Relaxed surfaces of MoO3 (P213)

Miller indices refer to the conventional cell with roughly a = 10.5 Å. A slab's termination, or an adsorbate's site, needn't be the most stable one. Unless it was free, the lattice is the bulk crystal's, which may come from another functional.

A (110) slab with O4 beyond the crystal's formula (Mo32O100), relaxed in r2SCAN:
132
Lattice="10.3297 0 0 0 14.6084 0 0 0 32.9133" pbc="T T F"
O 0.858 0.134 7.922
O 7.287 10.924 8.189
Mo 1.752 0.065 9.341
O 5.577 2.068 9.435
O 2.682 13.17 9.438
O 2.886 1.448 9.471
O 5.359 5.037 9.47
O 2.714 5.599 9.483
O 2.608 8.554 9.457
Mo 6.259 10.89 9.518
O 5.16 9.417 9.554
O 5.184 12.323 9.563
O 6.243 4.246 9.734
Mo 4.521 1.724 10.714
Mo 3.701 8.776 10.691
O 0.68 0.12 10.858
O 3.598 3.495 10.893
Mo 3.503 5.31 10.931
O 4.387 7.118 10.928
O 3.293 10.861 10.901
O 4.575 14.573 10.909
O 0.311 7.293 10.962
O 7.175 10.857 11.043
Mo 3.833 12.53 11.133
O 5.583 2.301 12.135
O 2.456 8.516 12.136
O 2.554 13.253 12.134
O 2.342 5.84 12.184
O 2.646 1.358 12.266
O 5.235 4.926 12.314
O 5.126 9.529 12.313
O 5.123 12.213 12.278
Mo 0.985 7.401 12.481
Mo 1.366 0.287 12.658
Mo 6.362 10.576 12.969
Mo 6.331 3.807 13.094
O 0.033 13.212 13.149
O 7.826 4.797 13.238
O 7.762 12.213 13.186
O 0.095 1.297 13.297
O 10.225 8.563 13.324
O 7.8 2.225 13.434
O 10.288 5.909 13.356
O 7.669 9.467 13.363
Mo 9.135 12.544 14.215
O 9.63 10.874 14.537
O 2.033 14.488 14.481
O 1.896 7.218 14.648
O 5.854 10.946 14.625
O 9.783 3.51 14.669
O 5.773 3.686 14.725
Mo 9.282 5.178 14.692
O 8.436 7.219 14.736
O 8.497 14.462 14.671
Mo 8.793 1.608 14.756
Mo 9.001 8.859 14.898
O 0.182 13.112 15.824
O 0.158 1.172 15.888
O 7.829 4.851 15.881
O 7.871 12.264 15.946
O 0.067 5.869 15.998
O 10.323 8.578 16.018
O 7.737 9.616 16.004
O 7.857 2.191 16.096
Mo 1.297 14.404 16.124
Mo 1.522 7.109 16.327
Mo 6.687 11.152 16.586
O 2.692 1.462 16.817
Mo 6.461 3.857 16.789
O 2.572 8.644 16.91
O 5.158 9.682 16.896
O 5.232 12.391 16.915
O 5.323 2.48 17.025
O 2.706 5.997 16.968
O 2.664 13.409 17.032
O 5.347 5.149 17.089
Mo 3.836 9.402 18.015
O 4.618 0.142 18.245
Mo 3.629 2.044 18.157
O 3.332 3.799 18.242
O 3.271 11.042 18.177
Mo 4.117 13.082 18.221
O 0.608 14.575 18.188
O 0.689 7.315 18.288
O 7.061 11.043 18.265
O 7.198 3.773 18.433
O 4.465 7.386 18.376
Mo 3.97 5.717 18.698
O 2.635 1.427 19.479
O 5.26 2.355 19.616
O 2.505 8.794 19.551
O 5.06 9.697 19.589
O 5.123 12.352 19.557
O 2.597 6.048 19.727
O 2.661 13.464 19.675
O 5.198 5.049 19.764
Mo 1.166 14.454 19.819
Mo 1.197 7.685 19.944
Mo 6.53 3.365 20.255
Mo 6.15 10.859 20.432
O 7.811 2.295 20.648
O 10.288 6.048 20.636
O 10.291 8.731 20.6
O 0.07 13.335 20.599
O 7.507 12.421 20.729
O 0.418 1.351 20.779
O 7.719 5.007 20.779
O 7.621 9.745 20.777
Mo 8.998 5.73 21.78
O 2.01 7.403 21.87
O 8.763 0.157 22.02
O 9.74 3.687 22.004
O 8.458 7.399 22.012
O 5.476 10.967 21.952
O 9.551 11.143 21.985
Mo 8.668 12.95 21.982
O 5.845 3.532 22.055
Mo 9.686 1.928 22.199
Mo 8.866 9.484 22.222
O 1.078 14.014 23.18
O 0.019 5.937 23.35
O 8.051 2.205 23.442
Mo 1.094 7.371 23.396
O 10.325 8.844 23.36
O 7.879 12.661 23.43
O 0.194 13.224 23.444
O 0.412 1.584 23.478
O 7.847 5.091 23.476
O 7.773 9.706 23.456
Mo 6.917 3.587 23.572
O 2.122 7.337 24.724
O 6.023 3.518 24.991

A (110) slab with O20 beyond the crystal's formula (Mo60O200), relaxed in r2SCAN:
260
Lattice="14.6084 0 0 0 20.6594 0 0 0 32.7937" pbc="T T F"
O 11.036 12.687 7.529
O 11.112 14.051 7.51
O 11.088 3.065 8.311
O 10.934 12.406 8.876
O 14.332 8.115 9.139
O 14.242 18.31 9.062
O 13.259 7.561 9.308
O 8.927 7.82 9.333
O 13.181 17.728 9.263
O 8.891 18.013 9.347
O 2.152 16.763 9.448
O 5.342 6.143 9.47
O 2.163 6.432 9.463
Mo 11.024 14.348 9.541
O 5.38 16.439 9.459
Mo 11.048 4.12 9.619
O 9.603 5.192 9.559
O 9.642 15.419 9.594
O 3.734 3.254 9.674
O 12.537 5.166 9.698
O 3.716 13.578 9.685
O 12.456 15.379 9.709
O 3.663 2.581 10.674
Mo 9.304 6.887 10.661
O 3.635 12.91 10.688
O 11.085 7.041 10.834
O 0.019 10.124 10.797
O 7.387 10.128 10.768
Mo 9.284 17.215 10.759
O 11.083 17.339 10.839
O 0.002 20.427 10.814
O 7.358 20.484 10.756
O 7.531 6.025 11.043
Mo 5.722 6.253 11.097
Mo 2.197 6.508 11.137
O 10.964 13.559 11.103
O 0.067 16.212 11.095
O 7.533 16.313 11.095
Mo 5.721 16.566 11.092
Mo 2.195 16.843 11.121
O 10.987 3.233 11.169
O 0.099 5.889 11.158
Mo 13.026 6.336 11.285
Mo 13.008 16.679 11.288
O 3.845 7.068 11.486
O 3.852 17.4 11.454
O 2.478 4.853 11.887
O 1.339 7.996 11.935
O 6.155 7.994 11.889
O 2.458 15.196 11.883
O 1.325 18.303 11.944
O 6.166 18.322 11.861
O 5.086 4.824 11.971
O 13.32 7.946 12.042
O 8.782 8.116 12.015
O 5.065 15.147 11.958
O 8.788 18.473 12.014
O 13.307 18.244 12.084
Mo 7.364 9.323 12.226
Mo 7.306 19.7 12.223
Mo 0.139 9.386 12.296
Mo 0.14 19.715 12.32
O 9.704 5.333 12.437
O 9.72 15.654 12.416
O 12.379 5.236 12.484
O 12.38 15.523 12.458
Mo 3.632 3.717 13.017
Mo 3.615 14.045 13.013
Mo 10.666 4.047 13.059
Mo 10.693 14.386 13.084
O 13.234 0.004 13.185
O 1.265 0.113 13.205
O 5.962 0.075 13.162
O 8.588 0.206 13.198
O 4.925 2.497 13.195
O 13.225 10.349 13.171
O 1.25 10.442 13.21
O 5.962 10.397 13.174
O 8.595 10.538 13.215
O 4.912 12.836 13.192
O 2.286 2.584 13.302
O 12.274 2.592 13.333
O 2.269 12.916 13.293
O 12.264 12.933 13.317
O 9.517 2.739 13.404
O 9.546 13.07 13.398
Mo 12.541 1.207 14.347
Mo 12.546 11.542 14.336
O 7.323 18.744 14.44
O 3.566 0.598 14.543
O 0 8.342 14.481
O 7.319 8.435 14.458
O 3.563 10.935 14.532
O 3.68 14.83 14.548
O 0.007 18.67 14.489
O 10.899 0.661 14.557
Mo 5.27 0.992 14.606
O 3.697 4.498 14.552
O 10.905 11.002 14.56
Mo 5.279 11.303 14.579
Mo 8.809 1.243 14.667
O 7.191 1.909 14.679
O 14.54 1.879 14.674
O 11.012 4.468 14.749
Mo 8.808 11.583 14.676
O 14.538 12.208 14.673
O 7.19 12.25 14.675
Mo 1.59 1.352 14.85
Mo 1.591 11.677 14.848
O 11.002 14.832 14.754
O 5.877 10.184 15.813
O 13.239 10.19 15.837
O 5.884 20.498 15.795
O 13.242 20.515 15.849
O 8.584 20.619 15.85
O 4.918 2.447 15.899
O 1.288 10.278 15.922
O 8.583 10.31 15.865
O 4.917 12.79 15.896
O 2.289 12.875 15.944
O 1.29 20.609 15.919
O 12.283 2.379 16.036
O 2.292 2.543 15.951
O 9.62 2.512 16.016
O 12.289 12.726 16.029
O 9.629 12.855 16.02
Mo 14.4 8.891 16.093
Mo 14.402 19.216 16.102
Mo 7.275 8.663 16.172
Mo 7.292 18.974 16.152
Mo 11.015 3.488 16.609
Mo 11.027 13.816 16.64
Mo 3.895 3.729 16.706
Mo 3.902 14.055 16.689
O 6.023 17.876 16.737
O 6.018 7.552 16.75
O 1.407 7.706 16.837
O 8.68 7.689 16.763
O 1.405 18.04 16.847
O 8.686 18.003 16.761
O 2.412 5.106 16.866
O 9.721 5.14 16.91
O 13.388 7.616 16.882
O 2.405 15.444 16.865
O 5.062 15.359 16.943
O 9.725 15.451 16.926
O 13.388 17.943 16.888
O 5.064 5.017 16.955
O 12.43 5.007 16.971
O 12.419 15.338 16.985
Mo 2.104 6.515 17.941
Mo 2.105 16.842 17.942
O 7.297 9.645 18.031
O 7.294 19.962 18.017
Mo 9.499 6.423 18.091
O 3.766 7.041 18.106
O 11.121 7.078 18.092
Mo 9.5 16.732 18.106
O 3.764 17.375 18.108
O 11.114 17.405 18.1
O 0.133 5.764 18.247
O 7.401 5.838 18.229
Mo 13.027 6.134 18.193
O 0.004 9.664 18.227
O 7.405 16.17 18.23
Mo 13.027 16.467 18.212
O 0.01 19.994 18.233
O 3.7 3.167 18.31
O 10.973 3.267 18.322
O 3.699 13.506 18.3
O 10.99 13.566 18.346
O 0.131 16.091 18.257
Mo 5.758 16.704 18.435
Mo 5.761 6.382 18.455
O 8.8 7.92 19.37
O 6.024 18.108 19.437
O 8.798 18.25 19.392
O 1.417 7.754 19.481
O 6.034 7.777 19.452
O 1.414 18.081 19.493
O 5.072 5.196 19.634
O 12.338 5.233 19.609
O 2.442 5.285 19.572
O 9.708 5.381 19.561
O 13.385 7.668 19.588
O 5.078 15.518 19.609
O 2.448 15.611 19.577
O 12.339 15.56 19.62
O 9.71 15.703 19.574
O 13.382 17.998 19.588
Mo 7.651 9.224 19.719
Mo 7.624 19.527 19.701
Mo 0.067 8.884 19.765
Mo 0.071 19.215 19.773
O 5.842 0.14 20.197
O 5.935 10.415 20.298
O 8.611 10.511 20.345
O 8.544 0.176 20.351
Mo 10.936 4.179 20.546
Mo 3.555 4.262 20.524
Mo 3.562 14.556 20.491
Mo 10.951 14.498 20.584
O 4.991 13.12 20.746
O 4.972 2.827 20.826
O 9.499 2.967 20.752
O 13.223 9.996 20.81
O 9.53 13.293 20.785
O 13.2 20.322 20.805
O 12.122 2.829 20.882
O 2.344 2.864 20.873
O 1.223 10.026 20.893
O 2.361 13.165 20.851
O 12.156 13.177 20.94
O 1.206 20.364 20.9
O 14.434 1.911 21.281
O 14.463 12.238 21.313
Mo 5.276 1.169 21.465
Mo 5.286 11.507 21.5
O 3.583 0.756 21.628
Mo 1.48 1.374 21.639
O 7.327 8.405 21.608
O 3.604 11.059 21.623
Mo 1.506 11.676 21.65
O 7.232 18.776 21.61
O 10.741 0.86 21.72
Mo 12.557 1.089 21.671
O 10.782 11.197 21.749
Mo 12.592 11.417 21.701
O 7.189 1.884 21.935
O 3.621 5.022 22.008
O 10.909 4.969 22.011
O 7.226 12.213 21.958
O 3.68 15.294 21.989
O 10.913 15.317 22.033
Mo 8.981 1.741 22.084
O 0.041 7.755 22.104
Mo 9.006 12.056 22.132
O 0.019 18.075 22.092
O 5.732 0.103 23.082
O 14.591 8.429 23.104
O 5.774 10.332 23.083
O 14.528 18.74 23.096
O 8.671 0.032 23.222
Mo 7.262 9.286 23.161
O 8.708 10.357 23.226
Mo 7.208 19.667 23.159
O 12.934 0.983 23.298
O 1.51 1.328 23.314
O 12.973 11.281 23.325
O 1.548 11.591 23.323
O 9.354 2.652 23.429
O 5.047 12.726 23.483
O 9.381 12.984 23.465
O 3.973 13.279 23.65
O 4.863 2.734 23.824
O 5.497 3.746 24.033
O 7.22 8.226 24.464
O 7.148 18.62 24.471
O 3.746 0.858 25.112
O 4.336 1.883 25.307

A (110) slab with O20 beyond the crystal's formula (Mo60O200), relaxed in r2SCAN:
260
Lattice="14.6084 0 0 0 20.6594 0 0 0 32.7937" pbc="T T F"
O 11.021 12.674 7.535
O 11.131 14.036 7.513
O 11.09 3.058 8.313
O 10.908 12.398 8.883
O 14.358 8.105 9.042
O 14.259 18.344 9.046
O 13.277 7.579 9.252
O 8.922 7.81 9.332
O 13.194 17.77 9.251
O 8.889 18.009 9.347
O 2.178 16.762 9.445
O 5.348 6.149 9.483
O 2.2 6.421 9.46
Mo 11.024 14.342 9.542
O 5.385 16.445 9.468
O 3.744 3.26 9.644
Mo 11.051 4.115 9.618
O 9.604 5.183 9.561
O 3.714 13.585 9.646
O 9.644 15.415 9.596
O 12.538 5.164 9.692
O 12.459 15.367 9.702
O 3.67 2.587 10.644
O 3.645 12.915 10.649
Mo 9.308 6.881 10.661
O 11.09 7.039 10.822
O 7.397 10.128 10.769
O 0.023 10.157 10.795
Mo 9.289 17.213 10.758
O 11.088 17.334 10.827
O 0.006 20.438 10.816
O 7.368 20.485 10.758
O 0.105 5.901 11.134
O 7.538 6.02 11.055
Mo 5.728 6.255 11.109
Mo 2.205 6.508 11.132
O 10.969 13.557 11.108
O 0.072 16.217 11.074
O 7.539 16.313 11.102
Mo 5.727 16.569 11.101
Mo 2.203 16.842 11.118
O 11.004 3.232 11.172
Mo 13.028 6.338 11.269
Mo 13.011 16.677 11.274
O 3.849 7.068 11.502
O 3.857 17.4 11.465
O 2.479 4.853 11.893
O 1.342 8.011 11.898
O 6.164 7.996 11.895
O 2.463 15.193 11.88
O 1.328 18.305 11.931
O 6.175 18.325 11.866
O 5.088 4.825 11.98
O 13.326 7.954 12.015
O 8.792 8.116 12.015
O 5.069 15.149 11.963
O 8.799 18.475 12.013
O 13.313 18.242 12.073
Mo 7.376 9.325 12.228
Mo 7.319 19.702 12.226
Mo 0.14 9.395 12.278
Mo 0.144 19.714 12.316
O 9.723 5.334 12.434
O 9.731 15.657 12.416
O 12.402 5.25 12.483
O 12.394 15.527 12.451
Mo 3.63 3.719 13.023
Mo 3.617 14.046 13.016
Mo 10.675 4.042 13.059
Mo 10.698 14.383 13.084
O 13.234 -0.001 13.184
O 1.267 0.108 13.207
O 5.967 0.077 13.162
O 8.593 0.209 13.202
O 4.924 2.499 13.2
O 13.224 10.347 13.165
O 1.251 10.439 13.21
O 5.967 10.397 13.173
O 8.599 10.54 13.219
O 4.913 12.836 13.194
O 2.287 2.583 13.306
O 12.282 2.591 13.336
O 2.272 12.915 13.292
O 12.269 12.932 13.317
O 9.519 2.745 13.403
O 9.546 13.075 13.399
Mo 12.546 1.201 14.347
Mo 12.548 11.538 14.332
O 7.326 18.746 14.441
O 3.569 0.596 14.542
O 0 8.333 14.472
O 7.322 8.435 14.46
O 3.565 10.932 14.527
O 0.008 18.662 14.486
O 10.902 0.661 14.557
Mo 5.273 0.993 14.603
O 3.695 4.498 14.559
O 10.907 11.002 14.558
Mo 5.28 11.303 14.574
O 3.679 14.83 14.55
Mo 8.812 1.245 14.677
O 7.194 1.911 14.683
O 14.543 1.874 14.676
O 11.026 4.466 14.747
Mo 8.81 11.585 14.684
O 14.539 12.204 14.671
O 7.191 12.251 14.678
Mo 1.592 11.672 14.844
O 11.012 14.831 14.753
Mo 1.593 1.347 14.852
O 5.878 10.183 15.811
O 13.241 10.185 15.829
O 5.886 20.498 15.794
O 13.246 20.51 15.845
O 4.918 2.445 15.903
O 1.289 10.271 15.917
O 8.583 10.312 15.87
O 4.916 12.785 15.899
O 2.289 12.869 15.943
O 1.293 20.602 15.919
O 8.586 20.62 15.855
O 12.288 2.375 16.04
O 2.293 2.537 15.956
O 9.626 2.515 16.011
O 12.292 12.721 16.031
O 9.633 12.857 16.016
Mo 14.402 8.884 16.082
Mo 14.404 19.208 16.099
Mo 7.267 8.665 16.172
Mo 7.285 18.972 16.154
Mo 11.026 3.49 16.608
Mo 11.035 13.816 16.638
Mo 3.894 3.724 16.711
O 6.015 7.549 16.748
Mo 3.898 14.045 16.696
O 6.02 17.871 16.732
O 1.407 7.702 16.831
O 8.677 7.692 16.767
O 1.403 18.034 16.848
O 8.683 18.003 16.764
O 2.41 5.101 16.87
O 9.721 5.141 16.904
O 13.389 7.613 16.877
O 2.402 15.436 16.868
O 5.057 15.353 16.948
O 9.725 15.451 16.921
O 13.387 17.939 16.886
O 5.062 5.014 16.96
O 12.429 5.007 16.972
O 12.418 15.337 16.987
Mo 2.102 6.514 17.94
Mo 2.103 16.835 17.944
O 7.286 9.645 18.034
O 7.29 19.959 18.017
Mo 9.497 6.425 18.081
O 3.765 7.039 18.105
O 11.12 7.079 18.087
Mo 9.497 16.731 18.1
O 3.763 17.37 18.108
O 11.111 17.404 18.1
O 0.132 5.764 18.249
O 7.399 5.839 18.23
Mo 13.027 6.137 18.196
O 0.004 9.666 18.222
O 7.402 16.165 18.227
Mo 13.025 16.466 18.218
O 0.01 19.993 18.232
O 3.699 3.164 18.315
O 10.973 3.268 18.321
O 3.697 13.495 18.306
O 10.989 13.565 18.344
O 0.128 16.089 18.263
Mo 5.755 16.697 18.436
Mo 5.758 6.38 18.456
O 8.8 7.925 19.373
O 6.022 18.104 19.435
O 8.794 18.248 19.393
O 1.415 7.755 19.477
O 6.028 7.778 19.451
O 1.41 18.081 19.494
O 5.071 5.196 19.637
O 12.335 5.236 19.609
O 2.441 5.286 19.574
O 9.704 5.384 19.557
O 13.386 7.669 19.583
O 5.079 15.514 19.613
O 2.446 15.607 19.576
O 12.335 15.559 19.622
O 9.705 15.7 19.57
O 13.379 17.999 19.587
Mo 7.644 9.218 19.72
Mo 7.619 19.523 19.701
Mo 0.067 8.888 19.759
Mo 0.069 19.216 19.771
O 5.834 0.139 20.194
O 5.913 10.429 20.299
O 8.538 0.173 20.351
O 8.593 10.511 20.351
Mo 10.928 4.182 20.543
Mo 3.552 4.262 20.527
Mo 3.56 14.563 20.507
Mo 10.938 14.497 20.582
O 9.492 2.968 20.748
O 4.968 2.827 20.828
O 13.221 9.996 20.803
O 4.984 13.126 20.773
O 9.521 13.29 20.786
O 13.194 20.326 20.799
O 12.115 2.831 20.881
O 2.339 2.865 20.876
O 1.221 10.025 20.89
O 2.358 13.178 20.888
O 12.147 13.176 20.934
O 1.199 20.362 20.904
O 14.43 1.912 21.28
O 14.459 12.237 21.3
Mo 5.271 1.166 21.462
Mo 5.284 11.509 21.516
O 3.577 0.756 21.626
Mo 1.475 1.374 21.64
O 7.312 8.404 21.606
O 3.598 11.069 21.647
O 7.225 18.775 21.611
O 10.734 0.86 21.715
Mo 12.55 1.092 21.666
O 10.776 11.191 21.741
Mo 12.586 11.418 21.691
Mo 1.498 11.675 21.656
O 7.183 1.882 21.932
O 3.618 5.022 22.01
O 10.9 4.971 22.008
O 7.221 12.21 21.971
O 3.676 15.327 21.989
O 10.903 15.314 22.032
Mo 8.976 1.74 22.08
O 0.036 7.754 22.134
Mo 9.002 12.05 22.133
O 0.006 18.086 22.131
O 5.725 0.105 23.082
O 14.57 8.426 23.135
O 5.773 10.33 23.09
O 14.525 18.755 23.134
O 8.664 0.031 23.22
Mo 7.259 9.28 23.163
O 8.706 10.349 23.227
Mo 7.201 19.667 23.158
O 12.928 0.984 23.294
O 1.505 1.329 23.315
O 12.968 11.287 23.315
O 1.512 11.579 23.328
O 9.349 2.65 23.425
O 5.027 12.745 23.539
O 9.386 12.973 23.467
O 3.947 13.272 23.746
O 4.857 2.745 23.836
O 5.484 3.76 24.047
O 7.217 8.217 24.464
O 7.141 18.621 24.472
O 3.735 0.868 25.122
O 4.331 1.889 25.32

A (110) slab with O20 beyond the crystal's formula (Mo60O200, net moment 10 μB), relaxed in r2SCAN:
260
Lattice="14.6084 0 0 0 20.6594 0 0 0 32.7937" pbc="T T F"
O 11.221 12.776 7.613
O 11.25 14.171 7.633
O 13.985 7.439 7.938
O 13.934 17.695 8.009
O 11.188 3.15 8.31
O 13.747 7.878 9.034
O 11.116 12.553 9.011
O 13.659 18.154 9.088
O 3.729 3.18 9.435
O 8.973 7.833 9.358
O 3.73 13.506 9.438
O 8.975 18.111 9.362
O 5.385 6.136 9.49
O 2.195 6.474 9.464
O 5.405 16.465 9.496
O 2.196 16.811 9.462
Mo 11.127 4.198 9.621
O 9.66 5.217 9.559
Mo 11.129 14.456 9.565
O 9.696 15.502 9.617
O 12.607 5.291 9.707
O 12.572 15.565 9.744
O 3.713 2.529 10.449
O 3.712 12.855 10.452
Mo 9.346 6.922 10.702
Mo 9.354 17.235 10.729
O 0.088 10.212 10.769
O 7.414 10.156 10.77
O 0.074 20.517 10.773
O 7.422 20.486 10.773
O 11.135 7.065 10.855
O 11.146 17.395 10.862
O 7.581 6.043 11.064
Mo 5.765 6.263 11.115
Mo 2.229 6.534 11.135
O 7.588 16.357 11.089
Mo 5.773 16.59 11.123
Mo 2.232 16.864 11.134
O 11.095 3.302 11.168
O 0.143 5.921 11.195
O 11.098 13.681 11.161
O 0.138 16.249 11.177
Mo 13.055 6.346 11.323
Mo 13.051 16.667 11.329
O 3.881 7.078 11.495
O 3.885 17.406 11.492
O 2.529 4.857 11.864
O 1.377 8.049 11.88
O 6.194 8.016 11.886
O 2.527 15.188 11.864
O 6.204 18.343 11.89
O 1.378 18.369 11.893
O 5.127 4.844 11.996
O 13.358 8.009 11.954
O 8.82 8.152 12.034
O 5.124 15.173 12
O 13.359 18.321 11.985
O 8.83 18.482 12.036
Mo 0.166 9.437 12.242
Mo 7.384 9.361 12.231
Mo 7.389 19.694 12.236
Mo 0.162 19.754 12.253
O 9.772 5.352 12.427
O 9.778 15.698 12.454
O 12.475 5.33 12.589
O 12.487 15.645 12.6
Mo 3.641 3.751 13.04
Mo 3.64 14.084 13.043
O 13.242 0.038 13.144
Mo 10.687 4.038 13.073
O 13.244 10.375 13.138
Mo 10.698 14.382 13.09
O 1.265 0.133 13.206
O 5.981 0.089 13.172
O 8.611 0.229 13.232
O 4.932 2.526 13.204
O 5.98 10.421 13.173
O 1.267 10.467 13.205
O 8.61 10.564 13.226
O 4.932 12.859 13.208
O 2.3 2.612 13.308
O 12.291 2.621 13.341
O 2.3 12.944 13.31
O 12.292 12.958 13.343
O 9.512 2.77 13.386
O 9.526 13.107 13.391
Mo 12.562 1.208 14.33
Mo 12.564 11.541 14.327
O 3.576 0.615 14.527
O 0.009 8.328 14.459
O 7.319 8.44 14.457
O 3.578 10.948 14.529
O 10.917 11.013 14.547
O 0.011 18.657 14.468
O 7.32 18.764 14.462
O 10.915 0.68 14.551
Mo 5.286 0.996 14.579
O 3.694 4.529 14.572
Mo 5.288 11.331 14.578
O 3.693 14.862 14.575
Mo 8.818 1.257 14.719
O 7.201 1.924 14.706
O 14.548 1.886 14.673
Mo 8.82 11.589 14.709
O 14.55 12.218 14.673
O 7.203 12.26 14.703
Mo 1.599 1.353 14.842
O 11.032 4.475 14.756
Mo 1.601 11.685 14.843
O 11.032 14.815 14.772
O 5.887 10.192 15.807
O 13.254 10.19 15.808
O 5.882 20.515 15.805
O 13.254 20.518 15.814
O 4.915 2.46 15.916
O 1.297 10.277 15.906
O 8.591 10.307 15.877
O 4.916 12.792 15.92
O 1.297 20.607 15.909
O 8.588 20.633 15.885
O 12.303 2.381 16.047
O 2.294 2.547 15.952
O 9.642 2.528 16.008
O 12.303 12.713 16.049
O 2.294 12.876 15.956
O 9.644 12.858 16.014
Mo 14.412 8.881 16.064
Mo 14.412 19.211 16.073
Mo 7.248 8.669 16.167
Mo 7.25 18.989 16.173
Mo 11.056 3.501 16.616
Mo 11.054 13.823 16.629
Mo 3.891 3.717 16.719
O 6.002 7.551 16.738
Mo 3.89 14.044 16.727
O 6.001 17.874 16.744
O 1.402 7.713 16.833
O 8.663 7.697 16.776
O 1.402 18.041 16.84
O 8.662 18.019 16.782
O 2.398 5.113 16.883
O 9.716 5.142 16.899
O 13.39 7.625 16.869
O 2.397 15.44 16.889
O 9.717 15.465 16.916
O 13.389 17.954 16.878
O 5.049 5.026 16.973
O 12.422 5.023 16.98
O 12.421 15.35 16.992
O 5.047 15.354 16.983
Mo 2.095 6.522 17.946
O 7.276 9.645 18.029
Mo 2.095 16.849 17.952
O 7.269 19.97 18.031
Mo 9.486 6.427 18.064
O 3.756 7.053 18.114
O 11.104 7.092 18.078
Mo 9.487 16.75 18.081
O 3.755 17.38 18.121
O 11.104 17.42 18.089
O 7.389 5.849 18.232
Mo 13.018 6.161 18.21
O 0 9.697 18.214
O 7.389 16.173 18.244
Mo 13.017 16.491 18.217
O 0.001 20.025 18.219
O 3.686 3.167 18.326
O 10.981 3.275 18.326
O 0.121 5.782 18.262
O 3.687 13.49 18.332
O 10.988 13.594 18.34
O 0.12 16.111 18.269
Mo 5.743 6.376 18.455
Mo 5.742 16.701 18.463
O 6.015 7.79 19.443
O 8.793 7.938 19.398
O 6.013 18.115 19.449
O 8.791 18.268 19.401
O 1.395 7.78 19.478
O 1.396 18.11 19.485
O 5.065 5.205 19.643
O 2.434 5.305 19.587
O 12.322 5.256 19.613
O 9.691 5.397 19.551
O 13.371 7.693 19.582
O 2.43 15.631 19.59
O 12.324 15.585 19.624
O 9.695 15.725 19.566
O 13.373 18.022 19.591
Mo 0.053 8.919 19.746
Mo 7.618 9.205 19.711
O 5.061 15.533 19.653
Mo 7.613 19.533 19.715
Mo 0.054 19.248 19.752
O 5.821 0.147 20.214
O 5.829 10.493 20.197
O 8.523 0.191 20.363
O 8.532 10.518 20.362
Mo 10.906 4.199 20.55
Mo 3.536 4.264 20.536
Mo 10.92 14.526 20.564
Mo 3.532 14.601 20.551
O 4.95 2.83 20.81
O 9.476 2.986 20.754
O 13.177 10.01 20.791
O 4.947 13.17 20.84
O 9.484 13.315 20.759
O 13.175 20.344 20.79
O 2.321 2.881 20.898
O 12.101 2.855 20.892
O 1.166 10.023 20.923
O 2.32 13.213 20.914
O 12.109 13.183 20.914
O 1.166 20.355 20.929
O 14.419 1.921 21.271
O 14.423 12.243 21.3
Mo 5.248 1.178 21.473
Mo 5.249 11.506 21.466
O 3.552 0.763 21.623
Mo 1.458 1.376 21.65
O 7.211 8.464 21.618
O 3.553 11.081 21.594
O 7.221 18.784 21.621
O 10.718 0.881 21.721
Mo 12.534 1.108 21.664
O 10.723 11.205 21.727
Mo 12.539 11.427 21.678
Mo 1.467 11.697 21.656
O 7.164 1.904 21.943
O 7.169 12.227 21.936
O 3.632 5.026 22.017
O 10.877 4.995 22.011
O 10.882 15.322 22.025
O 3.614 15.376 22.025
Mo 8.954 1.756 22.09
Mo 8.958 12.083 22.088
O 14.591 7.692 22.337
O 14.594 18.036 22.353
O 5.711 0.108 23.081
O 5.698 10.449 23.081
O 8.647 0.052 23.228
Mo 7.178 9.357 23.166
O 8.644 10.377 23.231
Mo 7.188 19.679 23.168
O 12.92 0.994 23.288
O 1.471 1.329 23.322
O 12.919 11.295 23.302
O 1.503 11.633 23.328
O 9.331 2.671 23.431
O 14.574 8.343 23.351
O 9.33 12.993 23.434
O 0.028 18.69 23.365
O 4.628 2.66 23.721
O 4.555 13.035 23.764
O 5.42 3.356 24.302
O 7.117 8.306 24.474
O 7.128 18.634 24.482
O 3.213 19.71 24.676
O 4.314 12.591 24.856
O 3.531 0.006 25.338
